Relaxed structures: amorphous Ge25Sb20Si7Te48

A learned potential made each cell by melting and quenching, and DFT then relaxed it at 0 K.

A cell of the glass, with its volume free (Ge25Sb20Si7Te48), relaxed in r2SCAN+rVV10:
100
Lattice="14.8275 0 0 0 14.8275 0 0 0 14.8275" pbc="T T T"
Te 14.593 7.367 0.071
Te 11.121 5.377 0.286
Ge 0.602 11.311 0.387
Te 1.522 13.752 0.443
Te 0.024 3.427 0.726
Ge 7.689 7.517 0.688
Te 9.169 10.986 0.712
Te 5.325 8.846 1.146
Ge 12.329 13.475 1.073
Ge 13.09 11.186 1.289
Ge 9.877 13.483 1.348
Sb 10.788 2.908 1.531
Te 6.072 12.626 1.451
Ge 13.397 5.529 1.634
Te 6.771 5.309 2.057
Ge 2.97 7.668 2.326
Sb 13.558 0.579 2.43
Te 2.175 10.474 2.369
Sb 4.789 2.093 2.616
Si 8.673 3.741 2.84
Te 11.405 8.098 2.793
Te 7.487 1.46 3.074
Ge 5.044 10.213 3.505
Ge 12.901 10.167 3.512
Te 3.904 14.442 3.634
Sb 2.016 3.7 3.943
Ge 12.888 6.006 4.141
Te 10.105 13.273 4.062
Ge 7.286 13.44 4.246
Sb 11.43 1.001 4.38
Sb 0.278 13.967 4.444
Te 0.581 7.015 4.5
Sb 0.482 9.803 4.623
Te 7.478 10.62 4.577
Te 14.126 3.436 4.725
Ge 7.21 6.449 4.756
Te 4.379 7.882 4.764
Ge 2.129 1.107 4.86
Te 9.49 4.7 4.974
Sb 10.787 9.876 5.189
Te 5.821 4.202 5.658
Sb 3.412 10.572 6.284
Te 13.116 14.625 6.364
Sb 3.081 4.446 6.564
Sb 8.617 1.267 6.805
Te 6.562 14.148 6.811
Te 11.434 7.689 7.037
Sb 6.257 10.684 7.242
Ge 14.327 2.286 7.297
Te 2.83 1.711 7.355
Te 2.303 13.152 7.374
Te 9.58 11.369 7.623
Te 7.061 7.959 7.783
Te 11.851 3.393 7.886
Ge 14.29 8.696 7.963
Sb 6.43 2.76 8.158
Te 0.256 5.442 8.218
Te 13.292 11.27 8.283
Ge 9.481 8.888 8.421
Te 2.262 9.496 8.692
Te 10.282 14.689 8.684
Ge 0.87 11.757 9.057
Te 8.129 4.669 9.439
Ge 12.684 5.892 9.442
Ge 7.573 13.581 9.772
Te 14.021 0.402 9.89
Si 12.462 2.322 10.112
Sb 5.24 12.02 10.074
Si 1.174 6.333 10.393
Te 3.726 6.707 10.446
Ge 10.732 11.518 10.445
Si 10.44 1.351 10.714
Te 14.214 8.133 10.701
Te 6.52 1.077 10.836
Ge 4.665 4.099 10.753
Si 8.526 2.658 10.895
Te 10.085 8.91 10.924
Te 2.313 2.763 11.22
Te 3.393 13.837 11.209
Ge 1.159 12.523 11.466
Te 13.081 4.189 11.794
Si 0.808 4.62 11.918
Te 8.839 12.806 12.182
Te 5.933 10.45 12.309
Te 12.583 11.296 12.536
Ge 10.477 14.819 12.689
Sb 0.188 14.725 12.776
Te 6.733 6.899 12.937
Te 1.606 10.344 12.943
Ge 4.193 8.002 13.014
Te 8.703 3.719 13.129
Sb 5.654 4.24 13.422
Ge 12.597 13.768 13.476
Sb 4.287 12.171 14.029
Sb 6.193 14.403 14.099
Si 1.004 5.27 14.162
Sb 9.065 1.18 14.698
Te 4.178 1.548 14.739
Sb 11.497 9.646 14.694
Te 3.396 5.651 14.79

A cell of the glass, with its volume free (Ge25Sb20Si7Te48), relaxed in r2SCAN+rVV10:
100
Lattice="14.8543 0 0 0 14.8543 0 0 0 14.8543" pbc="T T T"
Te 0.729 9.288 0.314
Te 7.222 2.849 0.501
Sb 13.995 14.152 0.481
Te 11.304 0.777 0.952
Te 12.834 11.618 0.953
Sb 10.243 12.775 1.147
Te 2.029 13.113 1.064
Te 8.864 6.164 1.211
Te 12.937 4.258 1.364
Sb 4.676 6.926 1.522
Te 3.317 2.132 1.559
Te 8.698 10.272 1.577
Te 6.64 14.017 1.843
Si 5.784 1.512 2.043
Ge 2.269 8.022 2.086
Te 12.135 8.284 2.208
Sb 4.6 11.171 2.594
Te 0.853 6.098 3.039
Si 10.505 6.615 3.101
Sb 6.21 8.788 3.146
Si 11.674 0.71 3.485
Te 14.21 0.946 3.522
Ge 11.701 4.59 3.617
Ge 2.405 9.982 3.564
Ge 10.405 9.877 3.715
Sb 4.168 5.204 3.879
Sb 0.225 11.549 3.927
Sb 6.998 4.496 4.108
Te 10.179 2.585 4.324
Te 6.113 1.84 4.513
Te 11.014 13.428 4.605
Te 3.678 13.422 4.931
Ge 4.811 7.515 5.039
Te 9.218 7.667 4.957
Te 2.237 2.197 5.274
Te 7.551 11.725 5.311
Te 13.497 4.705 5.522
Ge 0.452 7.027 5.487
Te 13.628 9.647 5.462
Te 2.801 8.919 5.941
Ge 1.288 13.035 5.903
Sb 0.104 0.63 6.265
Sb 8.476 14.288 6.251
Si 7.081 4.739 6.725
Ge 5.08 11.738 6.682
Te 6.318 7.147 7.265
Ge 3.459 2.859 7.503
Sb 9.65 4.872 7.489
Te 2.527 5.288 7.679
Te 5.789 14.122 7.726
Sb 12.46 6.513 7.758
Si 14.261 10.178 7.925
Ge 8.3 10.593 7.885
Te 6.077 2.906 8.1
Te 10.683 9.005 8.065
Te 1.251 11.847 8.313
Ge 9.174 12.901 8.486
Te 10.313 2.372 8.636
Te 0.094 7.796 8.674
Ge 4.058 7.217 8.898
Te 2.546 0.911 9.01
Te 14.223 3.12 9.058
Te 11.727 13.013 9.09
Si 12.318 10.547 9.255
Te 6.2 10.271 9.491
Sb 8.934 6.311 9.939
Ge 11.991 3.607 10.267
Te 7.64 14.338 10.259
Ge 11.557 6.077 10.509
Te 4.783 5.565 10.899
Sb 0.963 4.517 10.965
Ge 13.738 7.512 11.134
Ge 6.217 12.202 11.223
Ge 2.373 2.219 11.26
Te 2.65 9.021 11.383
Te 8.558 4.016 11.544
Te 3.724 13.183 11.477
Te 12.86 9.987 11.659
Te 4.919 2.281 12.092
Te 12.085 2.17 12.469
Te 14.521 13.975 12.489
Ge 6.757 5.459 12.777
Sb 8.924 0.269 12.917
Ge 0.828 7.714 12.944
Te 7.509 7.966 12.872
Ge 4.224 7.397 13.012
Ge 1.084 1.193 13.103
Te 10.256 12.673 13.113
Te 11.723 6.351 13.194
Ge 4.611 14.823 13.34
Sb 14.525 3.525 13.373
Sb 2.306 11.287 13.485
Sb 7.055 11.3 13.624
Te 2.127 5.622 13.973
Ge 6.807 13.924 14.1
Ge 5.091 4.149 14.333
Sb 10.664 4.054 14.432
Ge 9.763 8.281 14.605
Si 2.703 0.379 14.722
Sb 4.64 10.085 14.673

A cell of the glass, with its volume free (Ge25Sb20Si7Te48), relaxed in r2SCAN+rVV10:
100
Lattice="14.8651 0 0 0 14.8651 0 0 0 14.8651" pbc="T T T"
Te 11.629 5.306 0.035
Te 10.146 0.15 0.356
Ge 14.147 4.492 0.704
Te 7.113 7.065 0.957
Ge 11.883 7.887 1.027
Te 2.877 11.381 1.058
Te 2.543 2.902 1.186
Te 13.031 11.991 1.212
Sb 6.896 10.657 1.552
Ge 3.305 13.861 1.7
Te 7.162 2.441 1.82
Si 4.982 5.934 1.924
Te 7.478 13.414 2.021
Sb 9.505 4.701 2.222
Te 14.286 7.577 2.288
Sb 12.036 14.356 2.367
Ge 13.322 3.685 3.033
Te 4.294 8.073 3.215
Ge 5.192 13.931 3.349
Te 10.946 2.68 3.436
Ge 5.754 4.122 3.362
Te 10.733 7.134 3.421
Ge 8.094 7.586 3.398
Te 1.422 14.423 3.395
Te 10.422 10.757 3.76
Te 1.677 5.034 3.864
Sb 9.725 13.442 4.053
Ge 13.993 5.766 4.151
Sb 0.185 10.322 4.243
Sb 7.751 10.063 4.327
Te 4.566 11.622 4.461
Te 7.687 5.341 4.742
Ge 1.997 12.29 4.81
Te 14.239 2.025 4.962
Ge 4.268 2.915 5.17
Te 7.905 1.44 5.264
Ge 5.417 0.626 5.352
Sb 3.225 7.04 5.622
Ge 1.699 3.197 5.85
Si 1.057 8.505 5.961
Te 13.271 11.316 6.193
Ge 14.41 6.685 6.367
Sb 12.014 2.963 6.824
Te 11.478 0.196 7.136
Te 4.839 9.182 7.19
Te 7.916 12.703 7.19
Te 1.735 13.405 7.17
Sb 5.158 13.422 7.192
Te 5.275 4.221 7.311
Ge 8.828 0.301 7.435
Te 8.775 7.37 7.536
Sb 1.072 5.023 7.826
Te 12.39 7.187 7.907
Si 0.21 11.539 7.976
Ge 0.974 9.275 8.221
Ge 13.997 3.38 8.644
Te 9.725 3.81 8.675
Sb 6.23 7.066 8.783
Te 0.445 1.175 9.023
Sb 10.735 10.553 8.983
Si 3.177 9.24 9.12
Sb 3.635 2.634 9.33
Ge 8.307 1.722 9.421
Ge 14.12 8.151 9.679
Si 9.425 8.443 9.725
Te 5.04 14.759 9.733
Te 3.547 11.476 10.141
Ge 6.193 2.807 10.245
Te 14.165 12.302 10.205
Si 12.86 10.122 10.457
Sb 6.702 12.076 10.488
Te 3.497 7.223 10.656
Ge 0.498 6.153 10.842
Te 7.162 9.082 10.755
Te 9.64 12.301 10.925
Te 13.247 4.249 11.034
Ge 9.655 4.705 11.162
Te 7.035 5.217 11.232
Te 12.124 0.355 11.61
Te 10.649 7.097 11.56
Sb 9.087 0.66 11.774
Sb 0.109 1.921 11.841
Te 2.552 3.629 11.795
Te 6.296 1.476 12.601
Ge 3.525 10.903 12.757
Te 1.957 14.268 12.824
Te 12.426 9.728 12.913
Ge 9.729 2.985 13.023
Sb 4.555 8.337 13.044
Te 0.225 7.646 13.087
Te 5.802 12.199 13.231
Si 11.657 1.609 13.728
Ge 1.291 11.759 13.739
Sb 11.052 12.057 13.997
Sb 7.173 3.74 14.08
Sb 3.701 0.736 14.602
Ge 4.056 4.776 14.734
Te 2.465 7.114 14.668
Te 9.163 10.025 14.837
Te 13.887 1.84 14.858

A cell of the glass, with its volume free (Ge25Sb20Si7Te48), relaxed in r2SCAN+rVV10:
100
Lattice="14.7912 0 0 0 14.7912 0 0 0 14.7912" pbc="T T T"
Ge 10.728 11.145 0.365
Sb 6.98 3.357 0.627
Ge 12.666 5.576 0.631
Sb 7.464 7.551 0.592
Te 7.797 13.968 0.706
Ge 13.874 0.549 0.782
Te 13.138 9.801 0.769
Te 4.134 1.039 0.882
Ge 9.729 3.457 0.914
Te 3.565 5.135 1.09
Sb 1.965 12.065 1.625
Sb 11.249 7.731 1.666
Si 3.664 7.579 1.752
Te 12.963 3.334 2.117
Te 8.925 5.748 2.272
Te 9.031 10.205 2.389
Sb 9.47 0.636 2.531
Te 4.667 11.656 2.534
Te 11.776 12.926 2.455
Ge 1.253 5.517 2.801
Te 1.479 8.252 2.854
Ge 5.59 14.504 2.942
Sb 1.193 14.513 3.083
Te 7.211 2.309 3.284
Ge 5.088 4.751 3.464
Te 5.488 7.51 3.531
Ge 13.145 10.804 3.86
Si 9.99 11.946 3.959
Te 12.485 8.002 4.181
Sb 13.727 4.657 4.52
Te 3.414 0.477 4.62
Te 8.418 13.817 4.635
Ge 4.203 10.244 4.807
Te 2.828 4.866 5.019
Te 12.563 0.72 5.065
Te 10.891 4.737 5.216
Sb 14.531 13.182 5.286
Ge 3.098 7.656 5.396
Te 8.325 8.08 5.662
Te 1.87 11.133 5.9
Te 11.273 11.148 5.942
Te 5.87 11.955 6.065
Sb 14.661 2.333 6.161
Ge 10.863 7.297 6.297
Te 6.832 4.528 6.462
Ge 3.385 13.351 6.872
Te 9.215 1.844 7.155
Sb 10.964 14.416 7.226
Si 10.974 3.587 7.504
Te 5.667 0.722 7.695
Ge 7.135 6.863 7.661
Te 0.619 14.302 7.725
Te 1.056 7.253 7.775
Ge 2.879 3.535 7.898
Te 4.665 7.829 7.867
Si 5.313 3.23 8.094
Si 13.098 2.789 8.215
Ge 12.719 6.328 8.297
Te 13.723 10.496 8.547
Ge 1.608 9.814 8.624
Ge 6.072 11.279 8.686
Ge 3.056 5.894 8.891
Te 9.791 9.42 9.04
Te 10.349 5.288 9.237
Te 8.075 13.041 9.295
Sb 12.705 0.489 9.417
Ge 12.332 8.479 9.698
Te 3.793 12.504 9.714
Te 14.072 4.403 9.887
Ge 4.767 0.163 10.144
Sb 8.094 7.321 10.195
Te 2.69 2.017 10.276
Te 6.536 3.722 10.297
Te 10.378 1.784 10.729
Si 9.219 11.309 10.732
Sb 5.978 9.246 10.86
Sb 14.287 11.333 11.394
Sb 2.88 5.853 11.629
Te 11.252 12.492 11.638
Te 1.704 9.45 11.704
Sb 14.684 7.26 11.844
Sb 4.4 3.436 12.11
Ge 6.567 14.745 12.122
Sb 12.563 9.212 12.333
Ge 9.613 14.565 12.429
Ge 12.335 2.58 12.528
Ge 4.849 7.451 12.559
Sb 1.298 14.406 12.677
Sb 7.758 10.51 12.775
Te 6.815 5.803 13.248
Te 5.253 12.7 13.275
Te 10.908 4.774 13.554
Te 9.658 8.518 13.667
Te 0.632 2.031 13.937
Te 14.325 12.817 14.212
Te 0.229 5.894 14.331
Te 11.301 0.816 14.368
Si 6.366 1.032 14.364
Ge 3.133 13.665 14.52
Te 4.242 9.078 14.6

A cell of the glass, with its volume free (Ge25Sb20Si7Te48), relaxed in r2SCAN+rVV10:
100
Lattice="14.7439 0 0 0 14.7439 0 0 0 14.7439" pbc="T T T"
Te 8.502 5.083 0.197
Te 12.227 3.62 0.259
Sb 3.202 0.405 0.411
Ge 4.148 4.383 0.419
Ge 4.415 10.281 0.418
Sb 13.234 10.547 0.608
Te 4.646 7.016 0.93
Ge 9.813 9.113 0.929
Ge 7.473 12.802 1.018
Sb 12.202 7.822 1.099
Te 10.576 11.648 1.143
Te 0.626 1.809 1.269
Te 0.596 6.179 1.339
Te 2.092 13.082 2.033
Ge 14.308 14.147 2.035
Sb 8.565 2.184 2.354
Ge 4.552 1.112 2.648
Te 6.522 10.805 2.632
Sb 11.083 0.732 2.744
Te 5.412 3.619 2.762
Si 8.411 9.177 2.897
Te 6.893 14.623 3.121
Te 7.465 6.989 3.719
Te 2.829 8.973 3.664
Sb 0.608 10.765 3.693
Te 13.186 4.413 3.917
Ge 1.042 6.896 3.855
Sb 10.414 5.854 3.996
Te 13.582 8.618 4.051
Sb 11.826 11.576 4.053
Te 3.078 5.012 4.29
Ge 9.909 13.537 4.287
Sb 1.029 2.286 4.577
Ge 3.251 0.62 4.74
Te 14.041 0.007 4.79
Te 9.787 9.816 5.01
Te 9.06 3.572 5.077
Sb 11.708 2.039 5.215
Te 3.968 12.84 5.504
Te 5.79 9.883 6.208
Ge 3.536 8.679 6.272
Te 4.769 2.068 6.353
Sb 0.768 11.916 6.356
Sb 7.791 0.769 6.521
Sb 13.996 5.41 6.519
Ge 3.879 6.189 6.545
Ge 7.59 7.832 6.451
Sb 10.805 7.218 6.583
Te 10.512 14.467 6.817
Ge 13.46 8.511 6.87
Te 12.756 11.193 6.873
Te 6.326 5.564 7.127
Te 0.837 3.195 7.26
Te 11.632 4.59 7.935
Si 4.7 13.153 7.939
Sb 1.743 9.77 8.003
Te 7.258 13.037 8.003
Te 1.473 0.027 8.404
Ge 4.01 0.675 8.438
Te 7.877 2.425 8.754
Sb 3.083 5.253 8.94
Te 0.479 6.238 9.392
Sb 7.702 9.215 9.439
Sb 10.271 10.515 9.48
Te 3.703 11.405 9.471
Te 12.147 8.372 9.58
Te 4.244 7.752 9.794
Te 12.705 13.184 9.847
Ge 8.376 0.028 10.074
Te 13.296 1.976 10.169
Sb 4.917 2.46 10.227
Ge 12.587 4.708 10.625
Si 0.881 0.857 10.717
Ge 6.556 11.272 11.014
Ge 11.232 0.417 11.199
Te 8.232 7.108 11.224
Ge 1.564 8.171 11.172
Te 10.032 3.664 11.29
Te 6.033 0.171 11.583
Te 2.428 2.537 11.731
Ge 13.619 8.535 11.812
Si 10.395 10.629 12.058
Ge 5.538 6.998 12.16
Si 13.52 12.867 12.164
Te 8.745 12.492 12.369
Te 1.155 13.667 12.38
Te 1.87 5.984 12.706
Ge 12.746 10.679 12.758
Ge 9.502 8.628 13.13
Te 6.133 9.545 13.096
Te 11.69 7.006 13.17
Sb 6.294 4.102 13.455
Ge 13.945 1.97 13.64
Te 12.279 14.478 13.745
Si 10.05 3.44 13.78
Ge 6.349 1.429 14.034
Te 1.854 9.769 14.013
Te 8.976 1.108 14.244
Te 5.079 12.857 14.46
Si 2.327 7.393 14.722

A cell of the glass, with its volume free (Ge25Sb20Si7Te48), relaxed in r2SCAN+rVV10:
100
Lattice="14.8521 0 0 0 14.8521 0 0 0 14.8521" pbc="T T T"
Ge 14.023 1.991 0.008
Te 0.063 8.662 0.027
Ge 10.045 2.956 0.424
Ge 1.039 11.219 0.413
Te 0.757 14.812 0.543
Ge 11.784 1.178 0.695
Sb 12.683 6.168 0.715
Si 9.304 9.998 0.676
Te 3.623 10.442 0.986
Sb 14.84 4.219 1.428
Sb 6.961 13.058 1.611
Ge 10.332 5.113 1.662
Te 3.062 6.813 1.701
Te 11.505 9.723 1.819
Sb 4.043 13.109 1.912
Ge 5.457 3.724 2.213
Te 7.314 10.287 2.186
Ge 8.642 6.868 2.384
Te 11.809 14.139 2.515
Te 4.295 1.425 2.707
Ge 14.486 13.924 2.747
Te 0.243 11.419 2.989
Ge 1.693 2.238 3.077
Ge 4.215 8.762 3.335
Te 13.34 2.804 3.363
Ge 3.989 5.215 3.546
Ge 10.421 8.14 3.637
Te 7.602 3.213 3.709
Ge 11.486 4.543 3.731
Te 8.049 14.099 3.97
Si 7.768 5.676 4.334
Te 12.664 6.831 4.285
Te 0.909 0.198 4.726
Te 2.053 4.207 4.926
Sb 3.867 13.031 4.864
Te 5.529 6.574 5.195
Te 2.169 8.514 5.154
Te 5.561 10.812 5.388
Te 9.692 9.727 5.584
Ge 6.011 14.499 5.571
Sb 5.123 2.219 5.7
Ge 10.804 4.146 6.043
Sb 12.387 10.349 6.065
Te 12.192 13.149 6.249
Te 10.229 1.526 6.574
Te 8.969 5.85 6.566
Si 3.602 9.866 6.676
Te 3.053 0.901 7.31
Te 14.142 2.619 7.334
Te 13.849 6.826 7.509
Si 12.661 4.61 7.555
Te 2.067 11.539 7.794
Si 6.857 14.086 7.818
Te 6.645 3.096 8.146
Si 8.226 1.141 8.212
Te 7.994 11.882 8.448
Te 4.834 8.572 8.477
Ge 11.989 1.71 8.93
Te 2.774 5.331 8.869
Te 12.521 10.256 8.922
Sb 12.398 13.09 9.091
Sb 1.989 2.652 9.329
Te 0.236 14.064 9.317
Te 8.733 7.743 9.495
Ge 5.79 10.79 9.472
Ge 3.846 12.353 9.545
Ge 5.102 14.496 9.5
Te 11.299 4.238 9.595
Ge 0.43 6.25 9.707
Sb 6.44 6.164 10.045
Te 9.328 0.825 10.453
Sb 4.654 2.108 10.548
Te 1.134 8.664 10.635
Te 12.06 7.413 11.637
Sb 8.986 9.536 11.631
Sb 0 4.492 11.696
Te 8.022 4.557 11.714
Ge 7.266 1.845 11.875
Te 2.906 11.8 11.927
Te 6.447 13.829 11.868
Te 6.241 10.099 11.983
Te 13.384 11.472 12.035
Ge 0.706 13.866 12.033
Te 13.751 1.304 12.211
Ge 5.158 7.064 12.24
Ge 13.984 8.997 12.481
Te 2.827 0.943 12.581
Sb 4.368 4.454 12.63
Te 10.984 3.597 12.908
Sb 2.793 8.148 12.908
Si 12.754 5.412 13.083
Sb 11.506 14.704 13.181
Ge 4.272 13.632 13.454
Sb 1.867 5.469 13.639
Te 8.888 7.892 14.031
Te 9.653 12.007 14.046
Te 8.079 1.337 14.415
Sb 6.462 4.518 14.642
Sb 12.429 12.38 14.646
Sb 6.03 7.387 14.846
